Relaxed structures: Pmc21 InGaN2(010) [wurtzite (10-10)] on R-3 ZnSnF6(01-12)

3 cells of InGaN2(010) on 2 of ZnSnF6(01-12), with [001] along [01-1-1]; the film is strained by +0.6% and −0.2% in the plane and −0.1% along its normal. The learned potential PET-MAD placed the film on the substrate, for up to three pairs of terminations. DFT then relaxed up to 6 Å on each side of the interface, with the rest of the substrate held and the rest of the film rigid, and the same atoms of each slab alone.

The interface (60 F, 24 Ga, 24 In, 48 N, 10 Sn and 10 Zn atoms), relaxed in r2SCAN+rVV10:
176
Lattice="0 5.4848 0 -10.0001 0 0 0 0 56" pbc="T T F"
F -6.791 4.758 7.54
F -1.791 4.758 7.54
F -9.153 0.159 8.849
F -4.153 0.159 8.849
F -8.511 2.898 8.792
F -3.511 2.898 8.792
Sn -7.523 4.571 9.284
Sn -2.523 4.571 9.284
Zn -9.989 1.805 9.484
Zn -4.989 1.805 9.484
F -6.631 0.788 9.878
F -1.631 0.788 9.878
F -5.963 3.456 9.866
F -0.963 3.456 9.866
F -8.174 4.374 11.157
F -3.174 4.374 11.157
F -9.212 1.616 11.3
F -4.212 1.616 11.3
F -6.593 2.421 12.538
F -1.593 2.421 12.538
F -5.874 5.192 12.533
F -0.874 5.192 12.533
Sn -5 1.39 13.089
Sn 0 1.39 13.089
Zn -7.5 4.132 13.089
Zn -2.5 4.132 13.089
F -8.391 0.372 13.631
F -3.391 0.372 13.631
F -9.13 3.082 13.636
F -4.13 3.082 13.636
F -5.739 1.165 14.912
F -0.739 1.165 14.912
F -6.761 3.894 14.948
F -1.761 3.894 14.948
F -8.37 1.977 16.224
F -3.37 1.977 16.224
F -9.109 4.687 16.229
F -4.109 4.687 16.229
Zn -5 0.927 16.771
Zn 0 0.927 16.771
Sn -7.5 3.669 16.771
Sn -2.5 3.669 16.771
F -5.891 2.651 17.312
F -0.891 2.651 17.312
F -6.63 5.361 17.318
F -1.63 5.361 17.318
F -9.261 0.689 18.63
F -4.261 0.689 18.63
F -8.239 3.444 18.593
F -3.239 3.444 18.593
F -6.609 1.481 19.911
F -1.609 1.481 19.911
F -5.87 4.256 19.906
F -0.87 4.256 19.906
Zn -7.489 3.206 20.39
Zn -2.506 3.21 20.374
Sn -5.008 0.46 20.487
Sn -0.001 0.462 20.475
F -8.365 4.924 20.937
F -9.076 2.143 21.023
F -4.092 2.139 21.027
F -3.391 4.907 20.987
F -6.648 2.881 22.249
F -1.768 2.871 22.215
F -5.689 0.263 22.301
F -0.699 0.294 22.279
F -9.12 3.95 23.354
F -8.394 1.074 23.697
F -4.075 3.925 23.799
Sn -7.616 2.842 23.914
F -3.703 1.149 23.978
Sn -2.488 2.725 23.986
F -1.415 4.292 24.542
F -6.813 4.541 24.481
F -1.028 1.578 24.698
Zn -9.763 5.385 24.711
Zn -4.99 5.333 24.917
F -6.163 2.104 25.141
F -8.797 2.87 25.586
F -3.064 2.858 25.873
N -9.197 5.478 26.673
N -5.691 5.411 26.804
N -2.544 5.464 27.032
Ga -9.175 1.809 27.155
Ga -5.825 1.758 27.207
Ga -2.54 1.769 27.356
In -7.492 4.627 27.685
In -0.826 4.656 27.838
N -7.485 2.453 27.907
N -0.808 2.5 27.92
In -4.138 4.598 28.016
N -4.256 2.455 28.063
N -7.495 5.174 29.91
In -7.497 1.868 30.003
In -0.815 1.872 30.019
N -0.807 5.188 30.01
In -4.189 1.844 30.112
N -4.177 5.177 30.108
Ga -9.148 4.634 30.912
Ga -5.861 4.623 30.936
Ga -2.477 4.628 30.942
N -9.151 2.683 31.058
N -5.867 2.683 31.084
N -2.483 2.679 31.06
N -9.164 5.413 32.724
N -5.83 5.413 32.724
N -2.497 5.413 32.724
Ga -9.164 1.877 32.823
Ga -5.83 1.877 32.823
Ga -2.497 1.877 32.823
N -7.497 2.448 33.733
N -4.164 2.448 33.733
N -0.83 2.448 33.733
In -7.497 4.624 33.797
In -4.164 4.624 33.797
In -0.83 4.624 33.797
In -7.497 1.881 35.82
In -4.164 1.881 35.82
In -0.83 1.881 35.82
N -7.497 5.19 35.884
N -4.164 5.19 35.884
N -0.83 5.19 35.884
Ga -9.164 4.62 36.794
Ga -5.83 4.62 36.794
Ga -2.497 4.62 36.794
N -9.164 2.671 36.893
N -5.83 2.671 36.893
N -2.497 2.671 36.893
N -9.164 5.413 38.568
N -5.83 5.413 38.568
N -2.497 5.413 38.568
Ga -9.164 1.877 38.668
Ga -5.83 1.877 38.668
Ga -2.497 1.877 38.668
N -7.497 2.448 39.577
N -4.164 2.448 39.577
N -0.83 2.448 39.577
In -7.497 4.624 39.642
In -4.164 4.624 39.642
In -0.83 4.624 39.642
In -7.497 1.881 41.664
In -4.164 1.881 41.664
In -0.83 1.881 41.664
N -7.497 5.19 41.729
N -4.164 5.19 41.729
N -0.83 5.19 41.729
Ga -9.164 4.62 42.639
Ga -5.83 4.62 42.639
Ga -2.497 4.62 42.639
N -9.164 2.671 42.738
N -5.83 2.671 42.738
N -2.497 2.671 42.738
N -9.166 5.419 44.414
N -5.833 5.419 44.414
N -2.499 5.419 44.414
Ga -9.164 1.888 44.524
Ga -5.831 1.888 44.524
Ga -2.498 1.888 44.524
N -7.498 2.431 45.425
N -4.165 2.431 45.425
N -0.832 2.431 45.425
In -7.5 4.594 45.435
In -4.166 4.594 45.435
In -0.833 4.594 45.435
In -7.496 1.902 47.587
In -4.163 1.902 47.587
In -0.829 1.902 47.587
N -7.5 5.233 47.586
N -4.167 5.233 47.586
N -0.833 5.233 47.586
Ga -9.167 4.454 48.165
Ga -5.833 4.454 48.165
Ga -2.5 4.454 48.165
N -9.164 2.687 48.526
N -5.83 2.687 48.526
N -2.497 2.687 48.526

The strained slab of Pmc21 InGaN2(010) [wurtzite (10-10)] alone (24 Ga, 24 In and 48 N atoms), relaxed in r2SCAN+rVV10:
96
Lattice="0 5.4848 0 -10.0001 0 0 0 0 35.84" pbc="T T F"
N -9.148 5.422 7.115
N -5.814 5.422 7.115
N -2.481 5.422 7.115
Ga -9.148 1.699 7.494
Ga -5.814 1.7 7.494
Ga -2.481 1.699 7.494
N -7.481 2.485 8.073
N -4.148 2.485 8.073
N -0.815 2.485 8.073
In -7.481 4.633 8.056
In -4.148 4.633 8.057
In -0.814 4.633 8.057
In -7.481 1.853 10.217
In -4.148 1.853 10.217
In -0.814 1.853 10.217
N -7.481 5.178 10.228
N -4.148 5.178 10.228
N -0.814 5.178 10.228
Ga -9.148 4.63 11.124
Ga -5.814 4.63 11.124
Ga -2.481 4.63 11.124
N -9.148 2.675 11.239
N -5.814 2.675 11.239
N -2.481 2.675 11.239
N -9.147 5.411 12.912
N -5.814 5.411 12.912
N -2.481 5.411 12.912
Ga -9.147 1.875 13.012
Ga -5.814 1.875 13.012
Ga -2.481 1.875 13.012
N -7.481 2.446 13.921
N -4.147 2.446 13.921
N -0.814 2.446 13.921
In -7.481 4.622 13.986
In -4.147 4.622 13.986
In -0.814 4.622 13.986
In -7.481 1.879 16.008
In -4.147 1.879 16.008
In -0.814 1.879 16.008
N -7.481 5.189 16.073
N -4.147 5.189 16.073
N -0.814 5.189 16.073
Ga -9.147 4.618 16.983
Ga -5.814 4.618 16.983
Ga -2.481 4.618 16.983
N -9.147 2.669 17.082
N -5.814 2.669 17.082
N -2.481 2.669 17.082
N -9.147 5.411 18.757
N -5.814 5.411 18.757
N -2.481 5.411 18.757
Ga -9.147 1.875 18.856
Ga -5.814 1.875 18.856
Ga -2.481 1.875 18.856
N -7.481 2.446 19.766
N -4.147 2.446 19.766
N -0.814 2.446 19.766
In -7.481 4.622 19.831
In -4.147 4.622 19.831
In -0.814 4.622 19.831
In -7.481 1.879 21.853
In -4.147 1.879 21.853
In -0.814 1.879 21.853
N -7.481 5.189 21.918
N -4.147 5.189 21.918
N -0.814 5.189 21.918
Ga -9.147 4.618 22.828
Ga -5.814 4.618 22.828
Ga -2.481 4.618 22.828
N -9.147 2.669 22.927
N -5.814 2.669 22.927
N -2.481 2.669 22.927
N -9.15 5.417 24.603
N -5.816 5.417 24.603
N -2.483 5.417 24.603
Ga -9.148 1.886 24.713
Ga -5.815 1.886 24.713
Ga -2.481 1.886 24.713
N -7.482 2.429 25.614
N -4.149 2.429 25.614
N -0.815 2.429 25.614
In -7.484 4.592 25.624
In -4.15 4.592 25.624
In -0.817 4.592 25.624
In -7.48 1.901 27.776
In -4.146 1.901 27.776
In -0.813 1.901 27.776
N -7.484 5.231 27.775
N -4.15 5.231 27.775
N -0.817 5.231 27.775
Ga -9.15 4.452 28.353
Ga -5.817 4.452 28.353
Ga -2.484 4.452 28.353
N -9.147 2.685 28.714
N -5.814 2.685 28.714
N -2.481 2.685 28.714

The interface (60 F, 24 Ga, 24 In, 48 N, 10 Sn and 10 Zn atoms), relaxed in r2SCAN+rVV10:
176
Lattice="0 5.4848 0 -10.0001 0 0 0 0 56" pbc="T T F"
F -6.791 4.758 7.285
F -1.791 4.758 7.285
F -8.511 2.898 8.536
F -3.511 2.898 8.536
F -9.153 0.159 8.593
F -4.153 0.159 8.593
Sn -7.523 4.571 9.028
Sn -2.523 4.571 9.028
Zn -9.989 1.805 9.229
Zn -4.989 1.805 9.229
F -6.631 0.788 9.622
F -1.631 0.788 9.622
F -5.963 3.456 9.61
F -0.963 3.456 9.61
F -8.174 4.374 10.901
F -3.174 4.374 10.901
F -9.212 1.616 11.044
F -4.212 1.616 11.044
F -6.593 2.421 12.282
F -1.593 2.421 12.282
F -5.874 5.192 12.277
F -0.874 5.192 12.277
Sn -5 1.39 12.833
Sn 0 1.39 12.833
Zn -7.5 4.132 12.833
Zn -2.5 4.132 12.833
F -8.391 0.372 13.375
F -3.391 0.372 13.375
F -9.13 3.082 13.38
F -4.13 3.082 13.38
F -5.739 1.165 14.656
F -0.739 1.165 14.656
F -6.761 3.894 14.693
F -1.761 3.894 14.693
F -8.37 1.977 15.968
F -3.37 1.977 15.968
F -9.109 4.687 15.973
F -4.109 4.687 15.973
Zn -5 0.927 16.515
Zn 0 0.927 16.515
Sn -7.5 3.669 16.515
Sn -2.5 3.669 16.515
F -5.891 2.651 17.057
F -0.891 2.651 17.057
F -6.63 5.361 17.062
F -1.63 5.361 17.062
F -8.239 3.444 18.338
F -3.239 3.444 18.338
F -9.261 0.689 18.374
F -4.261 0.689 18.374
F -5.87 4.256 19.65
F -0.87 4.256 19.65
F -6.609 1.481 19.655
F -1.609 1.481 19.655
Sn -5 0.46 20.183
Sn -0.008 0.456 20.232
Zn -7.521 3.207 20.163
Zn -2.472 3.197 20.192
F -8.368 4.925 20.727
F -3.408 4.906 20.713
F -4.113 2.128 20.762
F -9.12 2.153 20.751
F -5.759 0.242 22.003
F -0.74 0.237 21.995
F -6.924 2.816 22.079
F -1.716 2.868 22.084
F -4.059 3.851 23.154
F -3.435 1.062 23.489
F -9.173 3.881 23.717
F -8.723 0.993 23.795
Zn -5.043 5.418 23.85
Sn -7.639 2.64 23.878
Sn -2.529 2.793 23.85
F -6.5 4.196 24.384
F -1.69 4.484 24.428
F -6.085 1.521 24.493
F -1.123 1.884 24.953
Zn -9.933 5.216 25.092
F -3.675 2.828 25.462
F -8.253 2.622 25.76
N -0.207 5.313 27.033
N -3.648 5.317 27.159
In -0.261 1.94 27.326
N -6.955 5.316 27.253
In -3.647 1.883 27.384
In -6.97 1.881 27.458
Ga -5.287 4.776 28.047
Ga -1.995 4.77 27.965
Ga -8.571 4.758 28.092
N -1.936 2.834 28.206
N -8.658 2.832 28.349
N -5.295 2.839 28.278
N -1.932 0.081 29.805
N -8.654 0.083 29.904
N -5.285 0.084 29.909
Ga -1.951 2.026 30.017
Ga -8.65 2.021 30.096
Ga -5.291 2.024 30.063
N -6.964 2.605 30.935
N -3.608 2.606 30.911
N -0.321 2.602 30.941
In -3.604 4.791 30.941
In -6.96 4.785 30.959
In -0.313 4.775 30.963
In -6.962 2.022 32.999
In -3.628 2.022 32.999
In -0.295 2.022 32.999
N -6.962 5.331 33.064
N -3.628 5.331 33.064
N -0.295 5.331 33.064
Ga -8.628 4.76 33.974
Ga -5.295 4.76 33.974
Ga -1.962 4.76 33.974
N -8.629 2.811 34.073
N -5.295 2.811 34.073
N -1.962 2.811 34.073
N -8.628 0.069 35.748
N -5.295 0.069 35.748
N -1.962 0.069 35.748
Ga -8.628 2.018 35.847
Ga -5.295 2.018 35.847
Ga -1.962 2.018 35.847
N -6.962 2.589 36.757
N -3.628 2.589 36.757
N -0.295 2.589 36.757
In -6.962 4.764 36.822
In -3.628 4.764 36.822
In -0.295 4.764 36.822
In -6.962 2.022 38.844
In -3.628 2.022 38.844
In -0.295 2.022 38.844
N -6.962 5.331 38.909
N -3.628 5.331 38.909
N -0.295 5.331 38.909
Ga -8.628 4.76 39.818
Ga -5.295 4.76 39.818
Ga -1.962 4.76 39.818
N -8.629 2.811 39.917
N -5.295 2.811 39.917
N -1.962 2.811 39.917
N -8.628 0.069 41.593
N -5.295 0.069 41.593
N -1.962 0.069 41.593
Ga -8.628 2.018 41.692
Ga -5.295 2.018 41.692
Ga -1.962 2.018 41.692
N -6.962 2.589 42.601
N -3.628 2.589 42.601
N -0.295 2.589 42.601
In -6.962 4.764 42.666
In -3.628 4.764 42.666
In -0.295 4.764 42.666
In -6.961 2.04 44.701
In -3.628 2.04 44.701
In -0.295 2.04 44.701
N -6.962 5.345 44.745
N -3.628 5.345 44.745
N -0.295 5.345 44.745
Ga -8.628 4.751 45.596
Ga -5.295 4.751 45.596
Ga -1.962 4.751 45.596
N -8.629 2.816 45.769
N -5.296 2.816 45.769
N -1.962 2.816 45.769
N -8.63 0.069 47.419
N -5.296 0.069 47.419
N -1.963 0.069 47.419
Ga -8.627 2.012 47.622
Ga -5.293 2.012 47.622
Ga -1.96 2.012 47.622
In -6.962 4.556 48.225
In -3.629 4.556 48.225
In -0.296 4.556 48.225
N -6.961 2.528 48.456
N -3.627 2.528 48.456
N -0.294 2.528 48.456

The strained slab of Pmc21 InGaN2(010) [wurtzite (10-10)] alone (24 Ga, 24 In and 48 N atoms), relaxed in r2SCAN+rVV10:
96
Lattice="0 5.4848 0 -10.0001 0 0 0 0 34.56" pbc="T T F"
N -7.132 5.196 6.673
N -3.799 5.196 6.673
N -0.466 5.196 6.673
In -7.133 1.753 6.849
In -3.799 1.753 6.849
In -0.466 1.753 6.849
Ga -8.799 4.676 7.493
Ga -5.466 4.676 7.493
Ga -2.132 4.676 7.493
N -8.799 2.73 7.687
N -5.466 2.73 7.687
N -2.132 2.729 7.687
N -8.799 5.469 9.349
N -5.466 5.469 9.349
N -2.132 5.469 9.349
Ga -8.799 1.92 9.502
Ga -5.466 1.92 9.502
Ga -2.132 1.92 9.502
N -7.133 2.514 10.364
N -3.799 2.514 10.364
N -0.466 2.514 10.364
In -7.133 4.693 10.409
In -3.799 4.693 10.409
In -0.466 4.693 10.409
In -7.132 1.935 12.447
In -3.799 1.935 12.447
In -0.466 1.935 12.447
N -7.132 5.245 12.511
N -3.799 5.245 12.511
N -0.466 5.245 12.511
Ga -8.799 4.674 13.421
Ga -5.466 4.674 13.421
Ga -2.132 4.674 13.421
N -8.799 2.725 13.52
N -5.466 2.725 13.52
N -2.132 2.725 13.52
N -8.799 5.467 15.195
N -5.466 5.467 15.195
N -2.132 5.467 15.195
Ga -8.799 1.932 15.295
Ga -5.466 1.932 15.295
Ga -2.132 1.932 15.295
N -7.132 2.502 16.204
N -3.799 2.502 16.204
N -0.466 2.502 16.204
In -7.132 4.678 16.269
In -3.799 4.678 16.269
In -0.466 4.678 16.269
In -7.132 1.935 18.291
In -3.799 1.935 18.291
In -0.466 1.935 18.291
N -7.132 5.245 18.356
N -3.799 5.245 18.356
N -0.466 5.245 18.356
Ga -8.799 4.674 19.266
Ga -5.466 4.674 19.266
Ga -2.132 4.674 19.266
N -8.799 2.725 19.365
N -5.466 2.725 19.365
N -2.132 2.725 19.365
N -8.799 5.467 21.04
N -5.466 5.467 21.04
N -2.132 5.467 21.04
Ga -8.799 1.932 21.139
Ga -5.466 1.932 21.139
Ga -2.132 1.932 21.139
N -7.132 2.502 22.049
N -3.799 2.502 22.049
N -0.466 2.502 22.049
In -7.132 4.678 22.114
In -3.799 4.678 22.114
In -0.466 4.678 22.114
In -7.132 1.953 24.148
In -3.799 1.953 24.148
In -0.465 1.953 24.148
N -7.132 5.259 24.192
N -3.799 5.259 24.192
N -0.465 5.259 24.192
Ga -8.799 4.665 25.043
Ga -5.465 4.665 25.043
Ga -2.132 4.665 25.043
N -8.8 2.73 25.217
N -5.466 2.73 25.217
N -2.133 2.73 25.217
N -8.8 5.467 26.867
N -5.467 5.467 26.867
N -2.133 5.467 26.867
Ga -8.797 1.925 27.069
Ga -5.464 1.925 27.069
Ga -2.131 1.925 27.069
In -7.133 4.469 27.672
In -3.8 4.469 27.672
In -0.466 4.469 27.672
N -7.131 2.441 27.904
N -3.798 2.441 27.904
N -0.465 2.441 27.904
